Relaxed surfaces of SnGeSiO6 (P312)

Miller indices refer to the conventional cell with roughly a = 4.7 Å, c = 4.3 Å. A slab's termination, or an adsorbate's site, needn't be the most stable one. Unless it was free, the lattice is the bulk crystal's, which may come from another functional.

A (10-11) slab (4 Ge, 24 O, 4 Si and 4 Sn atoms), relaxed in r2SCAN with the first 15 atoms held:
36
Lattice="4.762 0 0 2.381 6.029 0 0 0 25.5198" pbc="T T F"
Ge 4.762 3.485 10.734
O 3.861 1.869 11.004
Sn 0 0 11.235
O 3.183 4.121 11.507
Si 2.381 2.544 11.736
O 1.704 0.918 12.018
O 5.663 3.318 12.363
O 6.341 5.88 13.157
O 3.058 2.368 13.377
Ge 2.381 0.664 13.742
O 3.861 5.077 14.012
Sn 4.762 3.208 14.243
O 0.802 1.3 14.516
Si 2.381 5.752 14.745
O 1.704 4.126 15.026
O 3.893 5.401 7.148
O 0.793 1.997 7.3
Ge 0.189 0.375 7.791
O 6.276 4.689 7.882
O 3.263 0.918 8.281
Sn 2.309 2.816 8.29
Si 4.792 5.291 8.581
O 4.085 3.672 8.987
O 0.974 0.115 9.415
O 1.575 2.652 10.176
O 5.486 5.158 10.278
O 3.285 0.503 15.346
O 3.858 3.028 16.071
O 3.052 5.613 16.398
Ge 2.308 3.952 16.898
Sn 2.416 0.406 17.176
O 1.351 2.263 17.273
Si 4.504 2.781 17.612
O 5.501 4.545 17.591
O 3.942 1.273 18.081
O 3.343 3.727 18.35

A (11-20) slab (5 Ge, 30 O, 5 Si and 5 Sn atoms), relaxed in r2SCAN:
45
Lattice="4.3978 0 0 0 8.2481 0 0 0 25.6067" pbc="T T F"
O 1.186 2.395 7.092
O 0.811 5.431 7.11
O 1.593 7.941 7.148
Si 1.654 6.546 7.949
Ge 2.098 1.185 8.051
Sn 0.217 3.837 8.078
O 2.941 5.679 8.627
O 3.465 0.221 8.66
O 3.127 2.79 8.847
O 1.041 6.818 9.512
O 1.265 1.542 9.66
O 1.196 4.108 9.808
Sn 4.359 0.121 10.423
Si 2.243 2.834 10.408
Ge 2.212 5.596 10.366
O 3.225 4.182 11.042
O 3.23 1.641 11.237
O 3.165 6.897 11.269
O 1.228 2.776 11.889
O 1.215 5.713 11.978
O 1.209 0.029 12.112
Ge 2.203 1.471 12.782
Sn 0.004 4.215 12.782
Si 2.203 6.949 12.782
O 3.197 0.029 13.451
O 3.191 5.713 13.585
O 3.178 2.776 13.674
O 1.176 1.641 14.326
O 1.241 6.897 14.294
O 1.181 4.182 14.521
Sn 0.047 0.121 15.14
Si 2.162 2.834 15.156
Ge 2.193 5.596 15.197
O 3.21 4.108 15.755
O 3.141 1.542 15.903
O 3.365 6.818 16.051
O 1.279 2.79 16.716
O 0.941 0.221 16.903
O 1.465 5.679 16.936
Ge 2.308 1.185 17.512
Sn 4.189 3.837 17.485
Si 2.752 6.546 17.615
O 2.813 7.941 18.415
O 3.22 2.395 18.471
O 3.595 5.431 18.453

A (10-12) slab (6 Ge, 36 O, 6 Si and 6 Sn atoms), relaxed in r2SCAN with the first 20 atoms held:
54
Lattice="4.762 0 0 0 9.3473 0 0 0 25.735" pbc="T T F"
O 0.677 5.191 10.834
O 1.704 0.618 11.021
Si 2.381 2.248 11.277
O 3.183 3.814 11.568
O 3.96 8.587 11.755
Sn 2.381 5.708 11.924
O 0.901 2.779 12.12
O 1.48 7.552 12.307
Ge 2.381 9.169 12.571
O 3.058 1.552 12.774
O 4.085 6.326 12.961
Si 0 7.956 13.218
O 0.802 0.175 13.508
O 1.579 4.948 13.696
Sn 0 2.069 13.865
O 3.282 8.487 14.06
O 3.861 3.913 14.248
Ge 0 5.53 14.511
O 0.677 7.261 14.714
O 1.704 2.687 14.901
O 2.01 8.342 6.956
O 2.728 1.906 7.29
Si 2.137 0.41 7.783
O 3.887 6.383 7.817
O 1.445 5.399 8.202
Sn 2.407 3.628 8.252
O 0.698 0.804 8.366
Ge 2.41 7.186 8.365
O 4.176 4.159 9.011
O 3.055 8.949 8.974
Si 4.695 5.916 9.245
O 0.842 7.411 9.424
O 1.558 2.87 9.865
Sn 0 9.323 10.003
O 3.252 6.365 10.138
O 3.83 1.875 10.354
Ge 4.753 3.475 10.677
Si 2.39 4.302 15.119
O 3.216 5.858 15.463
O 3.978 1.355 15.656
Sn 2.366 7.802 15.788
O 0.923 4.859 15.962
O 1.426 0.3 16.36
Ge 2.412 1.855 16.549
O 2.977 3.69 16.709
O 4.053 8.3 16.801
Si 4.695 0.584 17.328
Sn 4.741 4.115 17.54
O 1.771 6.925 17.46
O 0.866 2.323 17.611
O 3.346 1.315 17.977
Ge 0.242 7.392 18.096
O 4.404 5.761 18.61
O 0.419 9.019 18.751

A (11-22) slab (7 Ge, 42 O, 7 Si and 7 Sn atoms), relaxed in r2SCAN:
63
Lattice="6.4821 0 0 0 8.2481 0 0 0 27.44" pbc="T T F"
O 4.954 8.166 8.213
O 1.079 0.574 8.463
O 5.498 2.608 8.627
O 5.486 5.663 8.799
O 1.669 6.498 8.774
Ge 6.422 7.163 8.806
O 1.617 3.046 9.015
Sn 3.114 8 9.003
Si 0.434 1.963 9.054
O 3.807 4.277 10.157
O 3.568 1.439 10.304
Ge 4.881 2.796 10.32
Si 5.055 5.551 10.44
O 3.725 6.724 10.404
Sn 1.757 4.278 10.529
O 6.366 1.549 10.613
O 6.227 6.984 10.66
O 6.169 4.255 10.77
O 2.075 0.103 11.768
O 1.965 2.697 11.916
O 1.898 5.667 11.998
Sn 0.003 0.117 12.122
Si 3.225 1.442 12.058
O 4.485 2.672 12.199
O 4.615 5.605 12.245
Ge 3.304 6.919 12.167
O 4.411 0.141 12.378
O 0.321 4.249 13.463
O 0.237 6.824 13.525
O 0.159 1.514 13.63
Ge 1.492 2.821 13.72
Sn 4.733 4.137 13.72
Si 1.492 5.566 13.72
O 2.825 1.514 13.81
O 2.747 6.824 13.915
O 2.663 4.249 13.977
O 5.055 0.141 15.062
O 4.981 2.672 15.241
O 4.851 5.605 15.195
Sn 2.981 0.117 15.318
Ge 6.161 6.919 15.273
Si 6.241 1.442 15.382
O 1.085 5.667 15.442
O 1.018 2.697 15.524
O 0.909 0.103 15.673
O 3.297 4.255 16.67
O 3.1 1.549 16.827
O 3.239 6.984 16.78
Sn 1.227 4.278 16.911
Si 4.411 5.551 17
O 5.741 6.724 17.036
O 5.898 1.439 17.136
Ge 4.585 2.796 17.12
O 5.659 4.277 17.283
Si 2.55 1.963 18.386
O 1.366 3.046 18.425
Sn 6.352 8 18.437
O 3.98 5.663 18.641
Ge 3.043 7.163 18.634
O 1.314 6.498 18.666
O 3.968 2.608 18.813
O 1.905 0.574 18.977
O 4.511 8.166 19.227
